Relaxed structures: R3c Ag3AsS3(11-20) on P63/mmc InSe(0001)

2 cells of Ag3AsS3(11-20) on 8 of InSe(0001), with [1-10-1] along [1-100]; the film is strained by +3.8% and −1.0% in the plane and −1.5% along its normal. The learned potential PET-MAD placed the film on the substrate, for up to three pairs of terminations. DFT then relaxed up to 6 Å on each side of the interface, with the rest of the substrate held and the rest of the film rigid, and the same atoms of each slab alone.

The interface (60 Ag, 20 As, 48 In, 60 S and 48 Se atoms), relaxed in r2SCAN+rVV10:
236
Lattice="0 6.9726 0 -16.1025 0 0 0 0 64" pbc="T T F"
Se -16.096 2.33 6.938
Se -12.07 2.33 6.938
Se -8.045 2.33 6.938
Se -4.019 2.33 6.938
Se -14.083 5.816 6.938
Se -10.058 5.816 6.938
Se -6.032 5.816 6.938
Se -2.006 5.816 6.938
In -14.084 1.17 8.207
In -10.058 1.17 8.207
In -6.033 1.17 8.207
In -2.007 1.17 8.207
In -16.097 4.656 8.207
In -12.071 4.656 8.207
In -8.045 4.656 8.207
In -4.02 4.656 8.207
In -14.09 1.162 11.005
In -10.064 1.162 11.005
In -6.038 1.162 11.005
In -2.013 1.162 11.005
In -12.077 4.648 11.005
In -8.051 4.648 11.005
In -4.026 4.648 11.005
In 0 4.648 11.005
Se -12.077 2.324 12.272
Se -8.051 2.324 12.272
Se -4.026 2.324 12.272
Se 0 2.324 12.272
Se -14.09 5.81 12.272
Se -10.064 5.81 12.272
Se -6.038 5.81 12.272
Se -2.013 5.81 12.272
Se -14.09 1.162 15.401
Se -10.064 1.162 15.401
Se -6.038 1.162 15.401
Se -2.013 1.162 15.401
Se -12.077 4.648 15.401
Se -8.051 4.648 15.401
Se -4.026 4.648 15.401
Se 0 4.648 15.401
In -12.077 2.324 16.669
In -8.051 2.324 16.669
In -4.026 2.324 16.669
In 0 2.324 16.669
In -14.09 5.81 16.669
In -10.064 5.81 16.669
In -6.038 5.81 16.669
In -2.013 5.81 16.669
In -12.077 2.324 19.46
In -8.051 2.324 19.46
In -4.026 2.324 19.46
In 0 2.324 19.46
In -14.09 5.81 19.46
In -10.064 5.81 19.46
In -6.038 5.81 19.46
In -2.013 5.81 19.46
Se -14.09 1.162 20.728
Se -10.064 1.162 20.728
Se -6.038 1.162 20.728
Se -2.013 1.162 20.728
Se -12.077 4.648 20.728
Se -8.051 4.648 20.728
Se -4.026 4.648 20.728
Se 0 4.648 20.728
Se -12.077 2.324 23.857
Se -8.051 2.324 23.857
Se -4.026 2.324 23.857
Se 0 2.324 23.857
Se -14.09 5.81 23.857
Se -10.064 5.81 23.857
Se -6.038 5.81 23.857
Se -2.013 5.81 23.857
In -14.089 1.154 25.096
In -10.052 1.165 25.107
In -6.035 1.165 25.137
In -2.018 1.159 25.145
In -8.054 4.643 25.136
In -4.021 4.647 25.138
In -16.101 4.663 25.097
In -12.09 4.652 25.128
In -10.047 1.122 27.886
In -5.982 1.147 27.945
In -14.081 1.174 27.853
In -12.099 4.642 27.925
In -8.067 4.646 27.936
In -4.031 4.635 27.943
In -0.012 4.708 27.858
In -2.008 1.196 27.954
Se -12.055 2.284 29.113
Se -16.047 2.4 29.085
Se -8.02 2.301 29.224
Se -10.107 5.803 29.173
Se -6.054 5.788 29.192
Se -1.995 5.818 29.21
Se -14.132 5.854 29.213
Se -4.014 2.337 29.264
Ag -15.01 6.601 31.675
Ag -7.138 2.977 31.82
S -8.558 5.013 31.923
S -0.711 1.292 31.962
S -12.478 3.25 32.129
S -4.445 6.547 32.068
Ag -1.885 6.073 32.178
Ag -9.954 2.975 32.391
Ag -5 4.445 33.139
Ag -13.064 1.135 33.229
S -9.831 0.686 33.609
S -1.791 4 33.607
As -3.965 0.974 33.748
As -16.076 2.547 33.672
As -7.96 6.233 33.698
S -5.876 2.278 33.801
As -12.081 4.635 33.845
S -13.988 5.915 33.837
Ag -0.99 5.965 34.942
Ag -9.076 2.598 35.059
S -0.532 1.368 35.543
S -12.582 3.094 35.467
S -8.509 4.958 35.523
S -4.495 6.513 35.458
Ag -11.217 0.396 35.611
Ag -3.197 3.913 35.606
Ag -6.309 3.873 35.989
Ag -14.427 0.385 36.115
Ag -6.41 0.399 36.737
Ag -14.495 3.858 36.757
Ag -3.187 0.414 37.282
S -8.544 1.438 37.309
Ag -11.238 3.901 37.282
S -0.493 4.925 37.309
S -4.474 3.003 37.468
S -12.526 6.489 37.468
Ag -1.02 2.658 38.075
Ag -9.071 6.144 38.075
S -13.822 2.37 38.972
S -5.77 5.856 38.972
As -11.973 1.006 39.103
As -7.945 2.746 39.08
As -3.922 4.492 39.103
As -15.996 6.233 39.08
S -1.741 0.626 39.217
S -9.792 4.112 39.217
Ag -5.049 0.916 40.118
Ag -13.1 4.402 40.118
S -8.498 1.262 40.722
S -0.447 4.748 40.722
Ag -15.262 2.158 40.91
S -4.515 3.183 40.88
Ag -7.211 5.644 40.91
S -12.566 6.669 40.88
Ag -2.371 2.137 41.464
Ag -10.423 5.623 41.464
Ag -10.425 2.134 42.003
Ag -2.374 5.62 42.003
Ag -7.213 2.158 42.561
S -12.57 3.182 42.588
Ag -15.264 5.644 42.561
S -4.519 6.668 42.588
S -0.449 1.26 42.746
S -8.5 4.746 42.746
Ag -13.097 0.915 43.354
Ag -5.045 4.401 43.354
S -9.796 0.627 44.251
S -1.745 4.113 44.251
As -3.92 1.003 44.359
As -15.999 2.749 44.382
As -11.971 4.49 44.359
As -7.948 6.236 44.382
S -5.767 2.369 44.495
S -13.818 5.855 44.495
Ag -9.075 2.659 45.397
Ag -1.023 6.145 45.397
S -12.524 3.005 46.001
S -4.473 6.492 46.001
Ag -11.236 0.414 46.189
S -0.49 1.44 46.158
Ag -3.185 3.901 46.189
S -8.541 4.926 46.158
Ag -14.448 0.393 46.743
Ag -6.397 3.88 46.743
Ag -6.399 0.391 47.282
Ag -14.45 3.877 47.282
Ag -3.187 0.414 47.84
Ag -11.238 3.901 47.84
S -8.544 1.438 47.866
S -0.493 4.925 47.866
S -4.474 3.003 48.025
S -12.526 6.489 48.025
Ag -1.02 2.658 48.633
Ag -9.071 6.144 48.633
S -13.822 2.37 49.529
S -5.77 5.856 49.529
As -7.945 2.746 49.637
As -15.996 6.233 49.637
As -11.973 1.006 49.66
As -3.922 4.492 49.66
S -1.741 0.626 49.774
S -9.792 4.112 49.774
Ag -5.049 0.916 50.675
Ag -13.1 4.402 50.675
S -8.498 1.262 51.28
S -0.447 4.748 51.28
S -4.515 3.183 51.437
S -12.566 6.669 51.437
Ag -15.262 2.158 51.468
Ag -7.211 5.644 51.468
Ag -2.371 2.137 52.022
Ag -10.423 5.623 52.022
Ag -10.373 2.359 52.565
Ag -2.322 5.845 52.565
Ag -7.017 1.952 53.059
Ag -15.068 5.438 53.059
S -0.436 1.182 53.254
S -12.581 3.18 53.34
S -8.487 4.668 53.254
S -4.529 6.667 53.34
Ag -13.061 0.79 53.795
Ag -5.009 4.277 53.795
S -9.9 0.475 54.66
S -1.849 3.961 54.66
As -16.094 2.614 54.979
As -8.043 6.1 54.979
S -5.861 2.351 55.173
S -13.912 5.837 55.173
As -4.042 0.905 55.251
As -12.093 4.391 55.251
Ag -8.924 2.622 55.375
Ag -0.873 6.108 55.375
Ag -11.315 1.446 56.298
Ag -3.263 4.932 56.298
Ag -14.089 1.124 56.475
Ag -6.037 4.61 56.475
S -0.527 1.218 56.642
S -8.578 4.705 56.642
S -12.774 3.191 57.045
S -4.723 6.678 57.045

The strained slab of R3c Ag3AsS3(11-20) alone (60 Ag, 20 As and 60 S atoms), relaxed in r2SCAN+rVV10:
140
Lattice="0 6.9726 0 -16.1025 0 0 0 0 38.4" pbc="T T F"
S -0.687 1.442 6.545
S -8.738 4.927 6.543
S -12.606 2.937 6.95
S -4.554 6.424 6.949
Ag -10.052 2.858 7.125
Ag -2 6.345 7.125
Ag -7.266 3.193 7.277
Ag -15.316 6.681 7.279
Ag -12.943 0.862 8.235
Ag -4.893 4.348 8.233
As -0.006 2.663 8.316
As -8.059 6.146 8.315
S -9.896 0.596 8.388
S -1.845 4.083 8.388
As -4.024 0.875 8.587
As -12.075 4.361 8.587
S -5.892 2.19 8.938
S -13.943 5.676 8.939
Ag -9.027 2.511 9.793
Ag -0.976 5.998 9.793
S -0.509 1.432 10.223
S -8.56 4.917 10.222
S -12.5 2.939 10.331
S -4.449 6.425 10.331
Ag -11.055 0.215 10.504
Ag -3.006 3.705 10.503
Ag -14.397 0.631 11.002
Ag -6.345 4.117 11.001
Ag -6.454 0.294 11.52
Ag -14.505 3.78 11.52
Ag -3.18 0.419 12.113
S -8.538 1.443 12.14
Ag -11.232 3.905 12.113
S -0.486 4.929 12.14
S -4.468 3.007 12.299
S -12.519 6.494 12.299
Ag -1.013 2.663 12.907
Ag -9.065 6.149 12.907
S -13.815 2.374 13.803
S -5.764 5.861 13.803
As -11.967 1.01 13.934
As -7.939 2.751 13.911
As -3.916 4.497 13.934
As -15.99 6.237 13.911
S -1.734 0.63 14.048
S -9.786 4.116 14.048
Ag -5.043 0.92 14.949
Ag -13.094 4.407 14.949
S -8.492 1.267 15.553
S -0.441 4.753 15.553
Ag -15.255 2.162 15.741
S -4.509 3.188 15.711
Ag -7.204 5.648 15.741
S -12.56 6.674 15.711
Ag -2.365 2.141 16.295
Ag -10.416 5.627 16.295
Ag -10.418 2.138 16.834
Ag -2.367 5.625 16.834
Ag -7.206 2.162 17.392
S -12.563 3.186 17.419
Ag -15.257 5.648 17.392
S -4.512 6.672 17.419
S -0.442 1.264 17.577
S -8.494 4.751 17.577
Ag -13.09 0.92 18.185
Ag -5.039 4.406 18.185
S -9.789 0.631 19.082
S -1.738 4.118 19.082
As -3.913 1.008 19.19
As -15.992 2.754 19.213
As -11.964 4.494 19.19
As -7.941 6.24 19.213
S -5.76 2.373 19.326
S -13.811 5.859 19.326
Ag -9.068 2.663 20.228
Ag -1.017 6.15 20.228
S -12.517 3.01 20.832
S -4.466 6.496 20.832
Ag -11.23 0.419 21.02
S -0.483 1.445 20.989
Ag -3.179 3.905 21.02
S -8.534 4.931 20.989
Ag -14.442 0.398 21.574
Ag -6.391 3.884 21.574
Ag -6.393 0.395 22.113
Ag -14.444 3.881 22.113
Ag -3.18 0.419 22.671
S -8.538 1.443 22.697
Ag -11.232 3.905 22.671
S -0.486 4.929 22.697
S -4.468 3.007 22.856
S -12.519 6.494 22.856
Ag -1.013 2.663 23.464
Ag -9.065 6.149 23.464
S -13.815 2.374 24.36
S -5.764 5.861 24.36
As -11.967 1.01 24.491
As -7.939 2.751 24.468
As -3.916 4.497 24.491
As -15.99 6.237 24.468
S -1.734 0.63 24.605
S -9.786 4.116 24.605
Ag -5.043 0.92 25.506
Ag -13.094 4.407 25.506
S -8.492 1.267 26.111
S -0.441 4.753 26.111
Ag -15.255 2.162 26.299
S -4.509 3.188 26.268
Ag -7.204 5.648 26.299
S -12.56 6.674 26.268
Ag -2.365 2.141 26.853
Ag -10.416 5.627 26.853
Ag -10.366 2.363 27.396
Ag -2.315 5.849 27.396
Ag -7.01 1.956 27.89
Ag -15.062 5.443 27.89
S -0.429 1.187 28.085
S -8.48 4.673 28.085
S -12.574 3.185 28.171
S -4.523 6.671 28.171
Ag -13.054 0.795 28.626
Ag -5.003 4.281 28.626
S -9.893 0.479 29.491
S -1.842 3.965 29.491
As -16.087 2.618 29.81
As -8.036 6.105 29.81
S -5.854 2.355 30.005
S -13.905 5.841 30.005
As -4.035 0.91 30.082
As -12.086 4.396 30.082
Ag -8.918 2.626 30.206
Ag -0.866 6.113 30.206
Ag -11.308 1.45 31.13
Ag -3.257 4.937 31.13
Ag -14.082 1.128 31.306
Ag -6.031 4.615 31.306
S -0.52 1.223 31.473
S -8.571 4.709 31.473
S -12.767 3.196 31.876
S -4.716 6.682 31.876
